Relaxed surfaces of CaY2Te4 (C2/m)

Miller indices refer to the conventional cell with roughly a = 15.0 Å, b = 4.4 Å, c = 7.5 Å, beta = 100.8°. A slab's termination, or an adsorbate's site, needn't be the most stable one. Unless it was free, the lattice is the bulk crystal's, which may come from another functional.

A (201) slab (3 Ca, 12 Te and 6 Y atoms), relaxed in r2SCAN:
21
Lattice="4.4072 0 0 2.2036 11.5922 0 0 0 28.4868" pbc="T T F"
Te 4.407 0.425 7.622
Te 2.204 7.911 8.384
Y 4.407 10.11 8.433
Ca 4.407 6.015 9.49
Te 2.204 3.729 9.984
Y 4.407 1.512 10.433
Te 4.407 11.089 11.217
Te 4.407 6.582 12.516
Y 2.204 4.509 13.038
Te 4.407 2.352 13.491
Ca 2.204 0.177 14.243
Te 2.204 9.594 14.995
Y 4.407 7.437 15.449
Te 2.204 5.364 15.971
Te 2.204 0.858 17.27
Y 2.204 10.434 18.054
Te 4.407 8.217 18.503
Ca 2.204 5.932 18.997
Y 2.204 1.837 20.053
Te 4.407 4.035 20.103
Te 2.204 11.521 20.865

A (001) slab (2 Ca, 8 Te and 4 Y atoms), relaxed in r2SCAN:
14
Lattice="4.4072 0 0 2.2036 7.4779 0 0 0 28.3562" pbc="T T F"
Te 4.407 2.856 7.638
Y 2.204 4.503 8.74
Te 4.407 6.626 9.483
Ca 4.407 1.279 10.327
Te 2.204 3.323 11.506
Y 4.407 5.386 12.38
Te 2.204 7.347 13.163
Te 4.407 4.241 15.194
Y 2.204 6.202 15.977
Te 2.204 0.786 16.85
Ca 4.407 2.831 18.03
Te 2.204 4.962 18.873
Y 4.407 7.085 19.617
Te 4.407 1.254 20.718

A (31-1) slab (4 Ca, 16 Te and 8 Y atoms), relaxed in r2SCAN:
28
Lattice="8.7974 0 0 4.3212 8.9211 0 0 0 24.8858" pbc="T T F"
Te 2.047 2.471 7.104
Te 6.612 2.314 7.653
Te 6.432 6.524 7.701
Ca 0.117 0.105 7.788
Te 11.036 6.602 7.785
Y 4.281 4.285 7.948
Y 8.767 4.482 7.892
Ca 6.593 2.149 10.781
Y 10.903 6.627 10.84
Y 6.595 6.654 10.828
Te 4.352 4.425 10.936
Te 8.757 4.461 10.874
Te 4.337 8.803 10.912
Te 8.761 8.787 10.966
Te 6.532 6.609 13.92
Te 2.214 2.013 14.012
Te 6.619 2.049 13.95
Te 10.955 6.593 13.974
Y 4.389 8.768 14.046
Ca 4.379 4.326 14.104
Y 8.698 8.741 14.058
Y 6.69 2.189 16.938
Y 2.205 1.993 16.994
Ca 10.855 6.37 17.098
Te 13.054 8.794 17.101
Te 4.359 4.16 17.233
Te 8.86 8.871 17.185
Te 8.925 4.003 17.782

A (101) slab (4 Ca, 16 Te and 8 Y atoms), relaxed in r2SCAN:
28
Lattice="4.4072 0 0 0 17.9617 0 0 0 24.7582" pbc="T T F"
Te 2.204 6.599 7.285
Te 2.204 15.898 7.478
Te 2.204 2.158 7.68
Ca 0 4.5 7.817
Te 2.204 10.717 7.764
Y 0 17.833 7.847
Y 0 8.685 8.048
Ca 2.204 15.445 10.59
Y 2.204 2.09 10.844
Y 2.204 10.972 10.77
Te 0 13.196 10.823
Te 0 17.835 10.842
Te 0 4.213 10.882
Te 0 8.823 11.006
Te 2.204 15.446 13.752
Te 2.204 2.094 13.876
Y 0 4.217 13.914
Te 2.204 6.435 13.916
Te 2.204 11.073 13.935
Y 0 13.297 13.988
Ca 0 8.825 14.168
Y 2.204 15.585 16.711
Ca 2.204 1.807 16.941
Y 2.204 6.436 16.911
Te 0 13.552 16.994
Te 0 4.149 17.079
Te 0 8.371 17.28
Te 0 17.671 17.473
